Relaxed structures from a DFT study of Li on Ni's site in Ni (Fm-3m)

They can include metastable forms and reference structures, such as a clean host or a free molecule. Learned potentials proposed many of the starting structures, and made any amorphous part.

A periodic cell (LiNi107, net moment 69.7 μB), relaxed in RPBE:
108
Lattice="0 -10.6589 0 -10.6589 0 0 0 0 -10.6589" pbc="T T T"
Ni -5.329 -8.882 -10.656
Ni 0 -3.553 -10.656
Ni -5.329 -10.656 -8.882
Ni -7.124 -8.882 -8.882
Ni -3.535 -8.882 -8.882
Li 0 -8.882 -8.882
Ni -8.876 -7.099 -8.882
Ni -5.329 -7.109 -8.882
Ni -1.783 -7.099 -8.882
Ni -7.098 -5.321 -8.882
Ni -3.561 -5.321 -8.882
Ni 0 -5.347 -8.882
Ni -8.885 -3.553 -8.882
Ni -5.329 -3.553 -8.882
Ni -1.774 -3.553 -8.882
Ni -7.098 -1.785 -8.882
Ni -3.561 -1.785 -8.882
Ni 0 -1.759 -8.882
Ni -8.876 -0.007 -8.882
Ni -1.783 -0.007 -8.882
Ni -8.876 -8.882 -7.099
Ni -5.329 -8.882 -7.109
Ni -1.783 -8.882 -7.099
Ni -7.107 -7.107 -7.107
Ni -3.552 -7.107 -7.107
Ni 0 -7.099 -7.099
Ni -8.883 -5.331 -7.107
Ni -5.329 -5.33 -7.104
Ni -1.776 -5.331 -7.107
Ni -7.107 -3.553 -7.104
Ni -3.552 -3.553 -7.104
Ni 0 -3.553 -7.109
Ni -8.883 -1.775 -7.107
Ni -5.329 -1.776 -7.104
Ni -1.776 -1.775 -7.107
Ni -7.107 0.001 -7.107
Ni -3.552 0.001 -7.107
Ni 0 -0.007 -7.099
Ni -7.098 -8.882 -5.321
Ni -3.561 -8.882 -5.321
Ni 0 -8.882 -5.347
Ni -8.883 -7.107 -5.331
Ni -5.329 -7.104 -5.33
Ni -1.776 -7.107 -5.331
Ni -7.107 -5.331 -5.331
Ni -3.552 -5.331 -5.331
Ni 0 -5.321 -5.321
Ni -8.88 -3.553 -5.33
Ni -5.329 -3.553 -5.329
Ni -1.779 -3.553 -5.33
Ni -7.107 -1.775 -5.331
Ni -3.552 -1.775 -5.331
Ni 0 -1.785 -5.321
Ni -8.883 0.001 -5.331
Ni -5.329 -0.002 -5.33
Ni -1.776 0.001 -5.331
Ni 0 -10.656 -3.553
Ni -8.885 -8.882 -3.553
Ni -5.329 -8.882 -3.553
Ni -1.774 -8.882 -3.553
Ni -7.107 -7.104 -3.553
Ni -3.552 -7.104 -3.553
Ni 0 -7.109 -3.553
Ni -8.88 -5.33 -3.553
Ni -5.329 -5.329 -3.553
Ni -1.779 -5.33 -3.553
Ni -7.105 -3.553 -3.553
Ni -3.554 -3.553 -3.553
Ni 0 -3.553 -3.553
Ni -8.88 -1.776 -3.553
Ni -5.329 -1.777 -3.553
Ni -1.779 -1.776 -3.553
Ni -7.107 -0.002 -3.553
Ni -3.552 -0.002 -3.553
Ni -7.098 -8.882 -1.785
Ni -3.561 -8.882 -1.785
Ni 0 -8.882 -1.759
Ni -8.883 -7.107 -1.775
Ni -5.329 -7.104 -1.776
Ni -1.776 -7.107 -1.775
Ni -7.107 -5.331 -1.775
Ni -3.552 -5.331 -1.775
Ni 0 -5.321 -1.785
Ni -8.88 -3.553 -1.776
Ni -5.329 -3.553 -1.777
Ni -1.779 -3.553 -1.776
Ni -7.107 -1.775 -1.775
Ni -3.552 -1.775 -1.775
Ni 0 -1.785 -1.785
Ni -8.883 0.001 -1.775
Ni -5.329 -0.002 -1.776
Ni -1.776 0.001 -1.775
Ni -8.876 -8.882 -0.007
Ni -1.783 -8.882 -0.007
Ni -7.107 -7.107 0.001
Ni -3.552 -7.107 0.001
Ni 0 -7.099 -0.007
Ni -8.883 -5.331 0.001
Ni -5.329 -5.33 -0.002
Ni -1.776 -5.331 0.001
Ni -7.107 -3.553 -0.002
Ni -3.552 -3.553 -0.002
Ni -8.883 -1.775 0.001
Ni -5.329 -1.776 -0.002
Ni -1.776 -1.775 0.001
Ni -7.107 0.001 0.001
Ni -3.552 0.001 0.001
Ni 0 -0.007 -0.007

A periodic cell (LiNi107, net moment 66.2 μB), relaxed in PBEsol:
108
Lattice="0 -10.388 0 -10.388 0 0 0 0 -10.388" pbc="T T T"
Ni -6.927 -10.387 -10.387
Ni -3.461 -10.387 -10.387
Ni -5.194 -8.657 -10.386
Ni -6.927 -6.926 -10.387
Ni -3.461 -6.926 -10.387
Ni -8.658 -5.196 -10.387
Ni -1.73 -5.196 -10.387
Ni 0 -3.463 -10.386
Ni -8.658 -1.73 -10.387
Ni -1.73 -1.73 -10.387
Ni -5.194 -10.386 -8.657
Ni -6.941 -8.657 -8.657
Ni -3.447 -8.657 -8.657
Li 0 -8.657 -8.657
Ni -8.652 -6.921 -8.657
Ni -5.194 -6.928 -8.657
Ni -1.736 -6.921 -8.657
Ni -6.918 -5.187 -8.657
Ni -3.47 -5.187 -8.657
Ni 0 -5.209 -8.657
Ni -8.659 -3.463 -8.657
Ni -5.194 -3.463 -8.657
Ni -1.729 -3.463 -8.657
Ni -6.918 -1.739 -8.657
Ni -3.47 -1.739 -8.657
Ni 0 -1.716 -8.657
Ni -8.652 -0.004 -8.657
Ni -1.736 -0.004 -8.657
Ni -6.927 -10.387 -6.926
Ni -3.461 -10.387 -6.926
Ni -8.652 -8.657 -6.921
Ni -5.194 -8.657 -6.928
Ni -1.736 -8.657 -6.921
Ni -6.927 -6.926 -6.926
Ni -3.461 -6.926 -6.926
Ni 0 -6.921 -6.921
Ni -8.658 -5.196 -6.926
Ni -5.194 -5.195 -6.923
Ni -1.73 -5.196 -6.926
Ni -6.926 -3.463 -6.923
Ni -3.462 -3.463 -6.923
Ni 0 -3.463 -6.928
Ni -8.658 -1.73 -6.926
Ni -5.194 -1.73 -6.923
Ni -1.73 -1.73 -6.926
Ni 0 -0.004 -6.921
Ni -8.658 -10.387 -5.196
Ni -1.73 -10.387 -5.196
Ni -6.918 -8.657 -5.187
Ni -3.47 -8.657 -5.187
Ni 0 -8.657 -5.209
Ni -8.658 -6.926 -5.196
Ni -5.194 -6.923 -5.195
Ni -1.73 -6.926 -5.196
Ni -6.926 -5.195 -5.195
Ni -3.462 -5.195 -5.195
Ni 0 -5.187 -5.187
Ni -8.654 -3.463 -5.195
Ni -5.194 -3.463 -5.194
Ni -1.734 -3.463 -5.195
Ni -6.926 -1.73 -5.195
Ni -3.462 -1.73 -5.195
Ni 0 -1.739 -5.187
Ni -5.194 -0.002 -5.195
Ni 0 -10.386 -3.463
Ni -8.659 -8.657 -3.463
Ni -5.194 -8.657 -3.463
Ni -1.729 -8.657 -3.463
Ni -6.926 -6.923 -3.463
Ni -3.462 -6.923 -3.463
Ni 0 -6.928 -3.463
Ni -8.654 -5.195 -3.463
Ni -5.194 -5.194 -3.463
Ni -1.734 -5.195 -3.463
Ni -6.925 -3.463 -3.463
Ni -3.463 -3.463 -3.463
Ni 0 -3.463 -3.463
Ni -8.654 -1.73 -3.463
Ni -5.194 -1.732 -3.463
Ni -1.734 -1.73 -3.463
Ni -6.926 -0.002 -3.463
Ni -3.462 -0.002 -3.463
Ni -8.658 -10.387 -1.73
Ni -1.73 -10.387 -1.73
Ni -6.918 -8.657 -1.739
Ni -3.47 -8.657 -1.739
Ni 0 -8.657 -1.716
Ni -8.658 -6.926 -1.73
Ni -5.194 -6.923 -1.73
Ni -1.73 -6.926 -1.73
Ni -6.926 -5.195 -1.73
Ni -3.462 -5.195 -1.73
Ni 0 -5.187 -1.739
Ni -8.654 -3.463 -1.73
Ni -5.194 -3.463 -1.732
Ni -1.734 -3.463 -1.73
Ni -6.926 -1.73 -1.73
Ni -3.462 -1.73 -1.73
Ni 0 -1.739 -1.739
Ni -5.194 -0.002 -1.73
Ni -8.652 -8.657 -0.004
Ni -1.736 -8.657 -0.004
Ni 0 -6.921 -0.004
Ni -5.194 -5.195 -0.002
Ni -6.926 -3.463 -0.002
Ni -3.462 -3.463 -0.002
Ni -5.194 -1.73 -0.002
Ni 0 -0.004 -0.004
